Relaxed point defects in LaSr3Al8 (Cmcm)

Each is one defect in a periodic cell, named by the atoms that it adds and removes. Nearby atoms may have rearranged, and its site needn't be the most stable one. Unless it was free, the lattice is the bulk crystal's, which may come from another functional.

One interstitial N atom (Al32La4NSr12, net moment 1 μB), relaxed in r2SCAN with the lattice free:
49
Lattice="0 0.034 -9.5436 -7.8295 -8.0061 -4.7437 -7.8295 8.0062 4.7436" pbc="T T T"
La -7.829 -6.236 -10.799
Al -9.265 -3.167 -10.75
Al -6.412 -3.192 -10.74
Al -9.247 -4.558 -8.39
Sr -7.83 -1.491 -8.352
Al -6.44 -4.66 -8.337
Sr -11.784 -2.356 -8.324
Sr -3.908 -2.412 -8.31
Al -13.373 0.745 -8.347
Al -10.415 0.749 -8.346
Al -5.255 0.748 -8.342
Al -2.285 0.746 -8.287
La -7.936 -6.393 -5.976
Al -9.263 -3.222 -5.971
Al -6.416 -3.234 -5.965
Al -13.373 -0.663 -5.958
Al -10.415 -0.667 -5.958
Al -5.255 -0.666 -5.962
Al -2.285 -0.664 -6.018
Sr -7.83 1.573 -5.953
Sr -11.784 2.438 -5.981
Sr -3.908 2.494 -5.995
Al -6.44 4.742 -5.968
Al -9.247 4.639 -5.915
Al -2.39 0.878 -3.781
Al -9.264 -4.636 -3.591
Al -6.419 -4.649 -3.59
Sr -11.788 -2.362 -3.59
Sr -3.86 -2.317 -3.558
Sr -7.841 -1.515 -3.583
Al -13.29 0.746 -3.59
Al -10.407 0.735 -3.568
Al -5.271 0.741 -3.581
Al -9.265 3.249 -3.555
Al -6.412 3.274 -3.565
La -7.829 6.318 -3.506
N -1.528 0.024 -2.381
Al -13.29 -0.698 -1.172
Al -10.407 -0.687 -1.193
Al -5.271 -0.693 -1.181
Sr -7.841 1.563 -1.178
Sr -11.788 2.409 -1.171
Sr -3.86 2.365 -1.203
Al -9.264 4.684 -1.171
Al -6.419 4.697 -1.172
Al -2.39 -0.83 -0.98
Al -9.263 3.27 1.209
Al -6.416 3.282 1.204
La -7.936 6.441 1.215
